Relaxed structures from a DFT study of the etch step (*N)2(*NH)Si(NH2) + HF(g) → (*N)2SiF(NH2)···*NH2 (HF adding across the Si-N back bond (to *NH)) on β-Si3N4(0001) with 6.0 NH2 and 6.0 NH per nm²

They can include metastable forms and reference structures, such as a clean host or a free molecule. Learned potentials proposed many of the starting structures, and made any amorphous part.

A slab (FH46N69Si45), relaxed in r2SCAN+rVV10 with the first 60 atoms held:
161
Lattice="13.1581 0 0 -6.5791 11.3953 0 0 0 25" pbc="T T F"
H 10.907 0.976 6
H 6.859 1.361 6
H 1.971 1.461 6
H 4.328 4.775 6
H 0.28 5.159 6
H 8.55 5.26 6
H -2.251 8.573 6
H 6.859 8.958 6
H 1.971 9.058 6
H 4.546 1.866 6.36
H -0.657 2.727 6.36
H 9.269 3.005 6.359
H -2.033 5.664 6.36
H 5.922 6.525 6.36
H 2.689 6.803 6.359
H 4.546 9.463 6.36
H -0.657 10.323 6.36
H -3.89 10.602 6.359
N 8.772 0 7.197
Si 10.487 0.212 7.197
Si 7.731 1.379 7.197
Si 1.52 2.207 7.197
N -0.203 2.392 7.197
N 4.609 2.426 7.197
N 8.752 2.779 7.197
N 2.193 3.798 7.197
Si 3.908 4.011 7.197
Si 1.152 5.177 7.197
Si 8.099 6.006 7.197
N -1.97 6.225 7.197
N 6.376 6.191 7.197
N 2.173 6.577 7.197
N -4.386 7.597 7.197
Si -2.672 7.809 7.197
Si 7.731 8.975 7.197
Si 1.52 9.804 7.197
N -0.203 9.989 7.197
N 4.609 10.023 7.197
N -4.406 10.375 7.197
N 4.386 0 8.649
N 10.985 1.02 8.649
N 1.97 1.372 8.649
N 6.783 1.406 8.649
Si 5.059 1.591 8.649
Si -1.152 2.42 8.649
Si 9.251 3.586 8.649
N -2.193 3.799 8.649
N 4.406 4.818 8.649
N 0.203 5.205 8.649
N 8.549 5.171 8.649
Si -1.52 5.389 8.649
Si 5.427 6.218 8.649
Si 2.672 7.384 8.649
N 4.386 7.597 8.649
N -2.173 8.617 8.649
N 1.97 8.969 8.649
N 6.782 9.003 8.649
Si 5.059 9.188 8.649
Si -1.152 10.017 8.649
Si -3.908 11.183 8.649
N 8.773 -0.001 10.124
Si 10.492 0.2 10.103
Si 7.741 1.388 10.099
Si 1.507 2.21 10.095
N -0.219 2.388 10.095
N 4.615 2.415 10.096
N 8.758 2.793 10.095
N 2.191 3.799 10.125
Si 3.91 4.003 10.102
Si 1.157 5.19 10.107
Si 8.084 6.007 10.102
N -1.959 6.21 10.097
N 6.358 6.191 10.096
N 2.18 6.591 10.094
N -4.386 7.597 10.13
Si -2.664 7.794 10.101
Si 7.738 8.987 10.102
Si 1.508 9.805 10.101
N -0.218 9.987 10.094
N 4.619 10.011 10.095
N -4.397 10.389 10.095
N 1.964 1.378 11.548
Si 5.081 1.585 11.548
N 10.979 1.004 11.557
N 6.798 1.407 11.553
Si -1.17 2.405 11.552
Si 9.245 3.605 11.555
N 4.399 4.807 11.555
N 0.221 5.214 11.563
N 8.531 5.178 11.556
Si -1.496 5.384 11.561
Si 5.412 6.207 11.559
Si 2.666 7.401 11.555
N -2.171 8.6 11.555
N 1.956 8.977 11.554
N 6.796 9.022 11.558
Si 5.075 9.188 11.559
Si -1.16 10.001 11.554
Si -3.906 11.197 11.554
N -2.194 3.798 11.652
N 4.386 7.601 11.652
N -2.188 11.394 11.652
N -0.156 2.388 12.926
N 4.586 2.474 12.921
N 8.744 2.732 12.937
N 6.419 6.212 12.941
N -2.015 6.251 12.94
N 2.158 6.532 12.931
N -0.155 10.01 12.936
N 4.57 10.059 12.942
N -4.395 10.326 12.948
Si 10.48 0.234 13.032
Si 7.729 1.361 13.012
Si 1.536 2.231 12.989
Si 3.898 4.037 13.027
Si 8.115 6.009 13.02
Si -2.681 7.82 13.016
Si 7.722 8.962 13.022
Si 1.542 9.801 13.021
Si 1.138 5.167 13.05
N 2.198 3.799 13.167
N -4.387 7.601 13.18
N 2.191 11.393 13.18
H 9.505 2.68 13.616
H -2.435 5.62 13.622
H 6.075 6.881 13.628
H 4.171 9.425 13.633
H -3.611 10.223 13.595
H -0.523 10.646 13.638
H 4.595 1.892 13.747
H -0.551 2.934 13.685
H 2.877 6.546 13.651
H 1.718 0.38 14.39
N 10.871 1.136 14.446
N 6.739 1.336 14.447
N 8.687 5.185 14.426
N -2.245 8.732 14.424
N 6.726 8.898 14.431
N 2.092 8.974 14.433
N 1.861 1.384 14.501
N 4.331 4.887 14.452
N 0.252 5.172 14.504
H 8.396 4.23 14.569
H 5.285 5.14 14.648
H -0.546 5.771 14.626
H 1.742 8.044 14.613
H -1.258 8.884 14.575
H 6.068 9.65 14.577
H 11.811 1.362 14.734
H 6.326 2.22 14.71
H 2.782 1.527 14.894
H 7.23 0.949 15.243
H 0.28 4.399 15.155
H 10.303 0.921 15.252
H 3.765 4.755 15.275
H 8.649 5.719 15.283
H -2.689 8.402 15.271
H 7.222 8.676 15.283
H 2.109 9.531 15.275
H 0.869 1.963 15.425
F 0.135 2.419 15.973

A slab (FH46N69Si45), relaxed in r2SCAN+rVV10 with the first 60 atoms held:
161
Lattice="13.1581 0 0 -6.5791 11.3953 0 0 0 25" pbc="T T F"
H 10.907 0.976 6
H 6.859 1.361 6
H 1.971 1.461 6
H 4.328 4.775 6
H 0.28 5.159 6
H 8.55 5.26 6
H -2.251 8.573 6
H 6.859 8.958 6
H 1.971 9.058 6
H 4.546 1.866 6.36
H -0.657 2.727 6.36
H 9.269 3.005 6.359
H -2.033 5.664 6.36
H 5.922 6.525 6.36
H 2.689 6.803 6.359
H 4.546 9.463 6.36
H -0.657 10.323 6.36
H -3.89 10.602 6.359
N 8.772 0 7.197
Si 10.487 0.212 7.197
Si 7.731 1.379 7.197
Si 1.52 2.207 7.197
N -0.203 2.392 7.197
N 4.609 2.426 7.197
N 8.752 2.779 7.197
N 2.193 3.798 7.197
Si 3.908 4.011 7.197
Si 1.152 5.177 7.197
Si 8.099 6.006 7.197
N -1.97 6.225 7.197
N 6.376 6.191 7.197
N 2.173 6.577 7.197
N -4.386 7.597 7.197
Si -2.672 7.809 7.197
Si 7.731 8.975 7.197
Si 1.52 9.804 7.197
N -0.203 9.989 7.197
N 4.609 10.023 7.197
N -4.406 10.375 7.197
N 4.386 0 8.649
N 10.985 1.02 8.649
N 1.97 1.372 8.649
N 6.783 1.406 8.649
Si 5.059 1.591 8.649
Si -1.152 2.42 8.649
Si 9.251 3.586 8.649
N -2.193 3.799 8.649
N 4.406 4.818 8.649
N 0.203 5.205 8.649
N 8.549 5.171 8.649
Si -1.52 5.389 8.649
Si 5.427 6.218 8.649
Si 2.672 7.384 8.649
N 4.386 7.597 8.649
N -2.173 8.617 8.649
N 1.97 8.969 8.649
N 6.782 9.003 8.649
Si 5.059 9.188 8.649
Si -1.152 10.017 8.649
Si -3.908 11.183 8.649
N 8.773 -0.001 10.125
Si 10.492 0.2 10.103
Si 7.741 1.388 10.099
Si 1.507 2.21 10.095
N -0.219 2.388 10.096
N 4.615 2.415 10.096
N 8.758 2.793 10.095
N 2.191 3.799 10.125
Si 3.91 4.003 10.102
Si 1.157 5.191 10.107
Si 8.083 6.007 10.102
N -1.959 6.21 10.097
N 6.359 6.191 10.096
N 2.18 6.592 10.094
N -4.386 7.597 10.13
Si -2.665 7.794 10.101
Si 7.738 8.987 10.102
Si 1.508 9.805 10.101
N -0.218 9.987 10.094
N 4.619 10.011 10.095
N -4.397 10.389 10.096
N 1.964 1.379 11.549
Si 5.08 1.585 11.548
N 10.979 1.004 11.557
N 6.798 1.406 11.552
Si -1.17 2.405 11.552
Si 9.245 3.605 11.555
N 4.4 4.807 11.555
N 0.221 5.214 11.564
N 8.53 5.178 11.556
Si -1.496 5.384 11.561
Si 5.412 6.207 11.559
Si 2.666 7.401 11.555
N -2.17 8.6 11.555
N 1.956 8.978 11.554
N 6.797 9.022 11.558
Si 5.075 9.188 11.559
Si -1.16 10.001 11.554
Si -3.906 11.197 11.554
N 10.964 3.798 11.652
N 4.386 7.601 11.652
N -2.188 11.393 11.652
N -0.156 2.39 12.927
N 4.586 2.474 12.921
N 8.743 2.732 12.937
N -2.017 6.249 12.941
N 6.419 6.212 12.941
N 2.16 6.532 12.93
N -0.154 10.01 12.936
N 4.571 10.059 12.942
N -4.395 10.326 12.948
Si 10.48 0.234 13.032
Si 7.729 1.361 13.012
Si 1.535 2.232 12.99
Si 3.899 4.037 13.027
Si 8.114 6.009 13.02
Si -2.681 7.819 13.017
Si 7.722 8.962 13.022
Si 1.542 9.801 13.021
Si 1.138 5.168 13.051
N 2.198 3.799 13.168
N -4.387 7.6 13.18
N 2.191 11.393 13.18
H 9.503 2.68 13.616
H -2.446 5.618 13.617
H 6.073 6.88 13.629
H 4.172 9.425 13.632
H -3.613 10.225 13.597
H -0.524 10.645 13.639
H 4.593 1.891 13.746
H -0.55 2.939 13.684
H 2.874 6.552 13.653
H 1.712 0.381 14.392
N 10.871 1.136 14.445
N 6.74 1.334 14.447
N 8.686 5.185 14.426
N -2.244 8.729 14.425
N 6.727 8.897 14.431
N 2.092 8.974 14.433
N 1.859 1.384 14.502
N 4.334 4.884 14.452
N 0.252 5.176 14.505
H 8.396 4.229 14.57
H 5.289 5.137 14.647
H -0.563 5.757 14.604
H 1.735 8.047 14.616
H -1.255 8.88 14.573
H 6.068 9.649 14.578
H 11.811 1.364 14.732
H 6.327 2.218 14.712
H 2.784 1.521 14.892
H 7.232 0.946 15.242
H 0.274 4.399 15.153
H 10.303 0.923 15.253
H 3.766 4.761 15.275
H 8.651 5.719 15.283
H -2.681 8.391 15.272
H 7.223 8.675 15.283
H 2.112 9.533 15.274
H 0.872 1.967 15.427
F 0.14 2.426 15.974

A slab (FH46N69Si45), relaxed in r2SCAN+rVV10 with the first 60 atoms held:
161
Lattice="13.1581 0 0 -6.5791 11.3953 0 0 0 25" pbc="T T F"
H 10.907 0.976 6
H 6.859 1.361 6
H 1.971 1.461 6
H 4.328 4.775 6
H 0.28 5.159 6
H 8.55 5.26 6
H -2.251 8.573 6
H 6.859 8.958 6
H 1.971 9.058 6
H 4.546 1.866 6.36
H -0.657 2.727 6.36
H 9.269 3.005 6.359
H -2.033 5.664 6.36
H 5.922 6.525 6.36
H 2.689 6.803 6.359
H 4.546 9.463 6.36
H -0.657 10.323 6.36
H -3.89 10.602 6.359
N 8.772 0 7.197
Si 10.487 0.212 7.197
Si 7.731 1.379 7.197
Si 1.52 2.207 7.197
N -0.203 2.392 7.197
N 4.609 2.426 7.197
N 8.752 2.779 7.197
N 2.193 3.798 7.197
Si 3.908 4.011 7.197
Si 1.152 5.177 7.197
Si 8.099 6.006 7.197
N -1.97 6.225 7.197
N 6.376 6.191 7.197
N 2.173 6.577 7.197
N -4.386 7.597 7.197
Si -2.672 7.809 7.197
Si 7.731 8.975 7.197
Si 1.52 9.804 7.197
N -0.203 9.989 7.197
N 4.609 10.023 7.197
N -4.406 10.375 7.197
N 4.386 0 8.649
N 10.985 1.02 8.649
N 1.97 1.372 8.649
N 6.783 1.406 8.649
Si 5.059 1.591 8.649
Si -1.152 2.42 8.649
Si 9.251 3.586 8.649
N -2.193 3.799 8.649
N 4.406 4.818 8.649
N 0.203 5.205 8.649
N 8.549 5.171 8.649
Si -1.52 5.389 8.649
Si 5.427 6.218 8.649
Si 2.672 7.384 8.649
N 4.386 7.597 8.649
N -2.173 8.617 8.649
N 1.97 8.969 8.649
N 6.782 9.003 8.649
Si 5.059 9.188 8.649
Si -1.152 10.017 8.649
Si -3.908 11.183 8.649
Si 10.488 0.192 10.094
Si 7.734 1.381 10.098
N -0.215 2.39 10.095
N 4.621 2.414 10.091
N 8.765 2.78 10.094
N 2.195 3.782 10.123
Si 3.909 3.996 10.096
Si 1.168 5.17 10.095
Si 8.084 6.012 10.1
N -1.964 6.212 10.09
N 6.362 6.195 10.092
N 2.176 6.586 10.091
N -4.387 7.602 10.134
Si -2.666 7.799 10.099
Si 7.74 8.999 10.102
Si 1.499 9.801 10.1
N -0.223 9.99 10.096
N 4.619 10.01 10.097
N -4.407 10.405 10.096
N 2.194 11.39 10.125
Si 1.523 2.179 10.17
N 6.796 1.401 11.549
Si -1.196 2.405 11.495
Si 9.243 3.601 11.543
N 4.397 4.818 11.535
N 0.221 5.187 11.545
Si -1.491 5.385 11.539
Si 5.408 6.206 11.547
Si 2.662 7.398 11.55
N 4.374 0.011 11.647
N 10.988 0.99 11.564
Si 5.074 1.598 11.558
N -2.194 3.8 11.626
N 8.53 5.17 11.552
N 4.38 7.598 11.645
N -2.161 8.587 11.554
N 1.943 8.971 11.553
N 6.788 9.007 11.555
Si 5.072 9.177 11.556
Si -1.181 10.014 11.552
Si -3.938 11.229 11.569
N 1.89 1.38 11.675
N 4.622 2.492 12.934
N 8.76 2.708 12.918
N -2.018 6.236 12.916
N 6.411 6.198 12.931
N 2.161 6.545 12.938
N -0.18 10.011 12.941
N 4.551 10.033 12.949
N -4.34 10.213 12.892
Si 10.438 0.193 13.009
Si 7.709 1.362 13.018
N -0.245 2.416 12.993
Si 3.895 4.033 12.996
Si 1.157 5.171 13.015
Si 8.099 5.983 13.017
Si -2.682 7.798 13.006
Si 7.726 8.914 13.007
Si 1.512 9.793 13.014
N 2.195 3.808 13.134
N 8.776 7.554 13.191
N 2.166 11.387 13.155
Si 1.556 2.222 13.382
H -0.46 3.301 13.484
H -3.527 10.05 13.49
H -0.757 1.751 13.636
H 4.138 1.863 13.596
H -2.317 5.598 13.646
H 2.921 6.483 13.617
H 6.065 6.851 13.633
H 4.094 9.391 13.599
H -0.513 10.696 13.619
H 9.163 3.089 13.764
H 2.497 0.178 14.089
N 2.554 1.156 14.327
N 11.103 0.954 14.429
N 6.748 1.321 14.439
N 4.288 4.951 14.412
N 0.116 5.104 14.375
N -2.242 8.692 14.418
N 6.719 8.855 14.411
N 2.092 8.986 14.426
N 8.587 5.122 14.456
H 6.021 9.578 14.5
H 6.006 1.991 14.571
H 5.26 5.123 14.619
H -0.455 5.894 14.62
H 1.802 8.031 14.582
H -1.269 8.925 14.551
H 7.973 4.366 14.733
H 10.605 1.689 14.909
F 0.888 2.661 15.025
H 11.536 0.339 15.104
H 0.42 4.527 15.148
H 3.781 4.647 15.233
H 8.704 5.749 15.242
H 7.183 1.02 15.297
H 2.356 1.277 15.309
H -2.687 8.405 15.277
H 7.222 8.721 15.278
H 2.051 9.533 15.274
